Relaxed surfaces of SrKNi2Ti8N12 (C2/m)

Miller indices refer to the conventional cell with roughly a = 32.8 Å, b = 3.1 Å, c = 5.3 Å, beta = 92.9°. A slab's termination, or an adsorbate's site, needn't be the most stable one. Unless it was free, the lattice is the bulk crystal's, which may come from another functional.

A (100) slab (1 K, 12 N, 2 Ni, 1 Sr and 8 Ti atoms, net moment 2.3 μB), relaxed in r2SCAN with the first 8 atoms held:
24
Lattice="3.0546 0 0 0 5.2939 0 0 0 30.2387" pbc="T T F"
Ti 0 0.175 13.073
Ti 1.527 2.802 13.058
N 0 1.948 14.046
N 1.527 4.555 14.106
K 1.527 1.05 16.019
Sr 0 3.697 16.019
N 1.527 2.839 17.932
N 0 0.152 17.992
Ni 0 0.608 7.795
Ni 1.527 2.346 7.788
N 0 0.146 9.565
N 1.527 2.822 9.572
Ti 0 1.922 10.447
Ti 1.527 4.564 10.471
N 1.527 1.04 11.807
N 0 3.699 11.794
Ti 0 1.926 19.024
Ti 1.527 4.59 19.022
N 1.527 1.068 20.164
N 0 3.689 20.186
Ti 0 0.172 21.674
Ti 1.527 2.823 21.669
N 0 1.935 22.404
N 1.527 4.588 22.403
